Relaxed structures: Pm-3m CsAu(110) on Pmc21 AlInN2(100) [wurtzite (11-20)]

4 cells of CsAu(110) on 3 of AlInN2(100), with [1-10] along [010]; the film is strained by −3.2% and −4.4% in the plane and +2.3% along its normal. The learned potential PET-MAD placed the film on the substrate, for up to three pairs of terminations. DFT then relaxed up to 6 Å on each side of the interface, with the rest of the substrate held and the rest of the film rigid, and the same atoms of each slab alone.

The interface (36 Al, 32 Au, 32 Cs, 36 In and 72 N atoms), relaxed in r2SCAN+rVV10:
208
Lattice="0 5.7621 0 -16.1045 0 0 0 0 56" pbc="T T F"
N -11.294 1.071 7.019
N -5.926 1.071 7.019
N -0.557 1.071 7.019
N -13.979 4.695 7.021
N -8.611 4.695 7.021
N -3.243 4.695 7.021
In -13.349 0.914 7.061
In -7.981 0.914 7.061
In -2.613 0.914 7.061
In -16.035 4.851 7.058
In -10.666 4.851 7.058
In -5.298 4.851 7.058
Al -10.748 1.951 8.58
Al -5.379 1.951 8.58
Al -0.011 1.951 8.58
N -14.235 2.113 8.564
N -8.867 2.113 8.564
N -3.499 2.113 8.564
N -11.55 3.653 8.563
N -6.182 3.653 8.563
N -0.814 3.653 8.563
Al -13.431 3.813 8.58
Al -8.063 3.813 8.58
Al -2.695 3.813 8.58
In -13.43 1.01 10.243
In -8.062 1.01 10.243
In -2.693 1.01 10.243
N -11.246 1.095 10.246
N -5.878 1.095 10.246
N -0.51 1.095 10.246
N -13.929 4.669 10.248
N -8.561 4.669 10.248
N -3.193 4.669 10.248
In -10.745 4.753 10.244
In -5.377 4.753 10.244
In -0.009 4.753 10.244
Al -16.093 1.957 11.879
Al -10.725 1.957 11.879
Al -5.357 1.957 11.879
N -14.217 2.109 11.879
N -8.849 2.109 11.879
N -3.481 2.109 11.879
N -11.533 3.653 11.879
N -6.164 3.653 11.879
N -0.796 3.653 11.879
Al -13.409 3.805 11.879
Al -8.041 3.805 11.879
Al -2.673 3.805 11.879
In -13.416 1.014 13.523
In -8.048 1.014 13.523
In -2.68 1.014 13.523
N -11.235 1.093 13.523
N -5.867 1.093 13.523
N -0.499 1.093 13.523
In -16.101 4.748 13.523
N -13.919 4.669 13.523
In -10.732 4.748 13.523
N -8.551 4.669 13.523
In -5.364 4.748 13.523
N -3.183 4.669 13.523
Al -16.093 1.957 15.167
Al -10.725 1.957 15.167
Al -5.357 1.957 15.167
N -14.217 2.109 15.167
N -8.849 2.109 15.167
N -3.481 2.109 15.167
N -11.533 3.653 15.167
N -6.164 3.653 15.167
N -0.796 3.653 15.167
Al -13.409 3.805 15.167
Al -8.041 3.805 15.167
Al -2.673 3.805 15.167
In -13.416 1.014 16.811
In -8.048 1.014 16.811
In -2.68 1.014 16.811
N -11.235 1.093 16.811
N -5.867 1.093 16.811
N -0.499 1.093 16.811
In -16.101 4.748 16.811
N -13.919 4.669 16.811
In -10.732 4.748 16.811
N -8.551 4.669 16.811
In -5.364 4.748 16.811
N -3.183 4.669 16.811
Al -16.093 1.957 18.455
Al -10.725 1.957 18.455
Al -5.357 1.957 18.455
N -14.217 2.109 18.455
N -8.849 2.109 18.455
N -3.481 2.109 18.455
N -11.533 3.653 18.455
N -6.164 3.653 18.455
N -0.796 3.653 18.455
Al -13.409 3.805 18.455
Al -8.041 3.805 18.455
Al -2.673 3.805 18.455
In -13.416 1.014 20.099
In -8.048 1.014 20.099
In -2.68 1.014 20.099
N -11.235 1.093 20.099
N -5.867 1.093 20.099
N -0.499 1.093 20.099
In -16.101 4.748 20.099
N -13.919 4.669 20.099
In -10.732 4.748 20.099
N -8.551 4.669 20.099
In -5.364 4.748 20.099
N -3.183 4.669 20.099
Al -16.076 1.955 21.722
Al -10.729 1.976 21.676
Al -5.342 1.968 21.686
Al -13.409 3.811 21.733
Al -8.035 3.799 21.73
Al -2.66 3.793 21.733
N -14.194 2.105 21.76
N -8.842 2.095 21.773
N -3.462 2.085 21.78
N -11.519 3.678 21.757
N -6.146 3.671 21.77
N -0.776 3.662 21.779
N -0.483 1.039 23.315
N -11.293 1.087 23.278
N -5.917 1.064 23.289
N -13.928 4.705 23.361
N -8.591 4.681 23.353
N -3.205 4.68 23.36
In -10.771 4.808 23.443
In -13.486 1.044 23.507
In -8.071 0.998 23.476
In -2.639 0.996 23.488
In -0.009 4.681 23.528
In -5.38 4.781 23.476
Al -10.622 2.176 24.574
Al -5.28 2.164 24.606
Al -16.074 1.917 24.93
Al -8.067 3.71 24.878
Al -2.7 3.707 24.889
Al -13.346 3.752 24.878
N -11.54 3.631 25.041
N -6.266 3.596 25.039
N -8.912 2.089 25.115
N -3.568 2.101 25.059
N -14.266 2.204 25.105
N -0.906 3.5 25.146
Au -0.401 5.599 26.33
Au -4.095 4.867 26.854
Au -13.601 5.359 26.949
Au -8.769 4.997 27.063
Cs -6.744 2.059 27.667
Cs -2.591 1.992 27.841
Cs -11.016 2.373 27.759
Cs -14.945 2.507 28.017
Cs -6.786 5.025 30.531
Cs -10.802 5.119 30.55
Cs -2.778 5.024 30.56
Au -8.796 2.186 30.726
Cs -14.826 5.17 30.656
Au -4.791 2.139 30.788
Au -0.772 2.212 30.938
Au -12.795 2.257 30.869
Cs -14.838 2.201 33.726
Cs -10.812 2.201 33.726
Cs -6.785 2.201 33.726
Cs -2.759 2.201 33.726
Au -12.825 5.082 33.726
Au -8.799 5.082 33.726
Au -4.772 5.082 33.726
Au -0.746 5.082 33.726
Au -12.825 2.201 36.771
Au -8.799 2.201 36.771
Au -4.772 2.201 36.771
Au -0.746 2.201 36.771
Cs -14.838 5.082 36.771
Cs -10.812 5.082 36.771
Cs -6.785 5.082 36.771
Cs -2.759 5.082 36.771
Cs -14.838 2.201 39.816
Cs -10.812 2.201 39.816
Cs -6.785 2.201 39.816
Cs -2.759 2.201 39.816
Au -12.825 5.082 39.816
Au -8.799 5.082 39.816
Au -4.772 5.082 39.816
Au -0.746 5.082 39.816
Au -12.825 2.201 42.862
Au -8.799 2.201 42.862
Au -4.772 2.201 42.862
Au -0.746 2.201 42.862
Cs -14.838 5.082 42.862
Cs -10.812 5.082 42.862
Cs -6.785 5.082 42.862
Cs -2.759 5.082 42.862
Cs -14.841 2.198 45.844
Cs -10.815 2.198 45.844
Cs -6.788 2.198 45.844
Cs -2.762 2.198 45.844
Au -12.825 5.083 45.944
Au -8.799 5.083 45.944
Au -4.773 5.083 45.944
Au -0.747 5.083 45.944
Au -12.829 2.202 48.779
Au -8.803 2.202 48.779
Au -4.777 2.202 48.779
Au -0.751 2.202 48.779
Cs -14.838 5.081 48.981
Cs -10.811 5.081 48.981
Cs -6.785 5.081 48.981
Cs -2.759 5.081 48.981

The strained slab of Pm-3m CsAu(110) alone (32 Au and 32 Cs atoms), relaxed in r2SCAN+rVV10:
64
Lattice="0 5.7621 0 -16.1045 0 0 0 0 34.56" pbc="T T F"
Cs -14.812 2.191 6.593
Cs -10.786 2.191 6.593
Cs -6.76 2.191 6.593
Cs -2.734 2.191 6.593
Au -12.804 5.073 6.794
Au -8.778 5.073 6.794
Au -4.752 5.073 6.794
Au -0.726 5.073 6.794
Au -12.803 2.188 9.628
Au -8.777 2.188 9.628
Au -4.751 2.188 9.628
Au -0.725 2.188 9.628
Cs -14.813 5.068 9.729
Cs -10.787 5.068 9.729
Cs -6.761 5.068 9.729
Cs -2.735 5.068 9.729
Cs -14.814 2.191 12.713
Cs -10.788 2.191 12.713
Cs -6.762 2.191 12.713
Cs -2.736 2.191 12.713
Au -12.801 5.072 12.713
Au -8.775 5.072 12.713
Au -4.749 5.072 12.713
Au -0.723 5.072 12.713
Au -12.801 2.191 15.758
Au -8.775 2.191 15.758
Au -4.749 2.191 15.758
Au -0.723 2.191 15.758
Cs -14.814 5.072 15.758
Cs -10.788 5.072 15.758
Cs -6.762 5.072 15.758
Cs -2.736 5.072 15.758
Cs -14.814 2.191 18.803
Cs -10.788 2.191 18.803
Cs -6.762 2.191 18.803
Cs -2.736 2.191 18.803
Au -12.801 5.072 18.803
Au -8.775 5.072 18.803
Au -4.749 5.072 18.803
Au -0.723 5.072 18.803
Au -12.801 2.191 21.848
Au -8.775 2.191 21.848
Au -4.749 2.191 21.848
Au -0.723 2.191 21.848
Cs -14.814 5.072 21.848
Cs -10.788 5.072 21.848
Cs -6.762 5.072 21.848
Cs -2.736 5.072 21.848
Cs -14.817 2.188 24.831
Cs -10.791 2.188 24.831
Cs -6.765 2.188 24.831
Cs -2.739 2.188 24.831
Au -12.802 5.073 24.93
Au -8.775 5.073 24.93
Au -4.749 5.073 24.93
Au -0.723 5.073 24.93
Au -12.805 2.192 27.765
Au -8.779 2.192 27.765
Au -4.753 2.192 27.765
Au -0.727 2.192 27.765
Cs -14.814 5.071 27.967
Cs -10.788 5.071 27.967
Cs -6.761 5.071 27.967
Cs -2.735 5.071 27.967

The interface (36 Al, 32 Au, 32 Cs, 36 In and 72 N atoms), relaxed in r2SCAN+rVV10:
208
Lattice="0 5.7621 0 -16.1045 0 0 0 0 56" pbc="T T F"
N -14.281 2.096 6.975
N -8.913 2.096 6.975
N -3.545 2.096 6.975
N -11.597 3.668 6.974
N -6.228 3.668 6.974
N -0.86 3.668 6.974
Al -16.03 2.176 7.289
Al -10.662 2.176 7.289
Al -5.294 2.176 7.289
Al -13.345 3.588 7.289
Al -7.977 3.588 7.289
Al -2.609 3.588 7.289
In -13.446 0.976 8.559
In -8.078 0.976 8.559
In -2.71 0.976 8.559
In -10.763 4.79 8.56
In -5.394 4.79 8.56
In -0.026 4.79 8.56
N -11.272 1.093 8.682
N -5.904 1.093 8.682
N -0.536 1.093 8.682
N -13.955 4.671 8.682
N -8.587 4.671 8.682
N -3.219 4.671 8.682
Al -16.089 1.969 10.318
Al -10.721 1.969 10.318
Al -5.353 1.969 10.318
N -14.203 2.084 10.27
N -8.835 2.084 10.27
N -3.467 2.084 10.27
N -11.517 3.679 10.269
N -6.149 3.679 10.269
N -0.781 3.679 10.269
Al -13.404 3.794 10.318
Al -8.036 3.794 10.318
Al -2.668 3.794 10.318
In -13.416 1.014 11.931
In -8.048 1.014 11.931
In -2.68 1.014 11.931
N -11.235 1.093 11.931
N -5.867 1.093 11.931
N -0.499 1.093 11.931
In -16.101 4.748 11.931
N -13.919 4.669 11.931
In -10.732 4.748 11.931
N -8.551 4.669 11.931
In -5.364 4.748 11.931
N -3.183 4.669 11.931
Al -16.093 1.957 13.575
Al -10.725 1.957 13.575
Al -5.357 1.957 13.575
N -14.217 2.109 13.575
N -8.849 2.109 13.575
N -3.481 2.109 13.575
N -11.533 3.653 13.575
N -6.164 3.653 13.575
N -0.796 3.653 13.575
Al -13.409 3.805 13.575
Al -8.041 3.805 13.575
Al -2.673 3.805 13.575
In -13.416 1.014 15.219
In -8.048 1.014 15.219
In -2.68 1.014 15.219
N -11.235 1.093 15.219
N -5.867 1.093 15.219
N -0.499 1.093 15.219
In -16.101 4.748 15.219
N -13.919 4.669 15.219
In -10.732 4.748 15.219
N -8.551 4.669 15.219
In -5.364 4.748 15.219
N -3.183 4.669 15.219
Al -16.093 1.957 16.863
Al -10.725 1.957 16.863
Al -5.357 1.957 16.863
N -14.217 2.109 16.863
N -8.849 2.109 16.863
N -3.481 2.109 16.863
N -11.533 3.653 16.863
N -6.164 3.653 16.863
N -0.796 3.653 16.863
Al -13.409 3.805 16.863
Al -8.041 3.805 16.863
Al -2.673 3.805 16.863
In -13.416 1.014 18.507
In -8.048 1.014 18.507
In -2.68 1.014 18.507
N -11.235 1.093 18.507
N -5.867 1.093 18.507
N -0.499 1.093 18.507
In -16.101 4.748 18.507
N -13.919 4.669 18.507
In -10.732 4.748 18.507
N -8.551 4.669 18.507
In -5.364 4.748 18.507
N -3.183 4.669 18.507
Al -16.093 1.957 20.151
Al -10.725 1.957 20.151
Al -5.357 1.957 20.151
N -14.217 2.109 20.151
N -8.849 2.109 20.151
N -3.481 2.109 20.151
N -11.533 3.653 20.151
N -6.164 3.653 20.151
N -0.796 3.653 20.151
Al -13.409 3.805 20.151
Al -8.041 3.805 20.151
Al -2.673 3.805 20.151
In -13.432 0.997 21.805
In -8.06 0.998 21.806
In -2.693 1.009 21.788
N -11.249 1.098 21.771
N -5.88 1.113 21.78
N -0.511 1.113 21.78
N -13.932 4.649 21.78
N -8.563 4.649 21.78
N -3.197 4.665 21.77
In -10.746 4.754 21.787
In -5.38 4.765 21.804
In -0.007 4.765 21.806
Al -10.754 1.967 23.427
Al -5.403 1.989 23.449
Al -0.002 1.994 23.436
Al -13.455 3.774 23.45
Al -8.055 3.769 23.436
Al -2.702 3.796 23.427
N -14.221 2.057 23.501
N -8.868 2.068 23.486
N -3.51 2.096 23.474
N -11.562 3.667 23.474
N -6.169 3.705 23.501
N -0.816 3.695 23.485
In -2.603 0.861 24.944
In -10.654 4.902 24.941
N -11.31 1.106 24.984
N -5.998 1.154 24.997
N -0.559 1.166 25.001
N -14.05 4.609 24.998
N -8.611 4.598 25.002
N -3.257 4.657 24.984
In -13.38 0.831 25.063
In -8.065 0.877 25.089
In -5.327 4.933 25.061
In -0.012 4.887 25.087
Au -9.011 0.253 27.703
Cs -11.159 2.83 27.676
Cs -3.103 2.943 27.68
Au -0.957 5.521 27.702
Au -13.173 0.021 27.791
Cs -15.162 2.724 27.755
Cs -7.109 3.051 27.751
Au -5.115 5.753 27.787
Au -13.1 2.912 30.742
Au -9.11 2.922 30.736
Au -5.049 2.871 30.744
Au -1.056 2.86 30.74
Cs -11.094 0.037 30.77
Cs -7.077 0.03 30.806
Cs -3.042 5.745 30.769
Cs -15.131 5.752 30.808
Au -13.112 0.016 33.795
Au -9.086 0.016 33.795
Au -5.06 0.016 33.795
Au -1.034 0.016 33.795
Cs -15.125 2.897 33.795
Cs -11.099 2.897 33.795
Cs -7.073 2.897 33.795
Cs -3.047 2.897 33.795
Cs -15.125 0.016 36.84
Cs -11.099 0.016 36.84
Cs -7.073 0.016 36.84
Cs -3.047 0.016 36.84
Au -13.112 2.897 36.84
Au -9.086 2.897 36.84
Au -5.06 2.897 36.84
Au -1.034 2.897 36.84
Au -13.112 0.016 39.886
Au -9.086 0.016 39.886
Au -5.06 0.016 39.886
Au -1.034 0.016 39.886
Cs -15.125 2.897 39.886
Cs -11.099 2.897 39.886
Cs -7.073 2.897 39.886
Cs -3.047 2.897 39.886
Cs -15.125 0.016 42.931
Cs -11.099 0.016 42.931
Cs -7.073 0.016 42.931
Cs -3.047 0.016 42.931
Au -13.112 2.897 42.931
Au -9.086 2.897 42.931
Au -5.06 2.897 42.931
Au -1.034 2.897 42.931
Cs -15.128 2.894 45.913
Cs -11.102 2.894 45.913
Cs -7.076 2.894 45.913
Cs -3.05 2.894 45.913
Au -13.113 0.017 46.013
Au -9.086 0.017 46.013
Au -5.06 0.017 46.013
Au -1.034 0.017 46.013
Au -13.117 2.898 48.848
Au -9.09 2.898 48.848
Au -5.064 2.898 48.848
Au -1.038 2.898 48.848
Cs -15.125 0.015 49.05
Cs -11.099 0.015 49.05
Cs -7.073 0.015 49.05
Cs -3.046 0.015 49.05
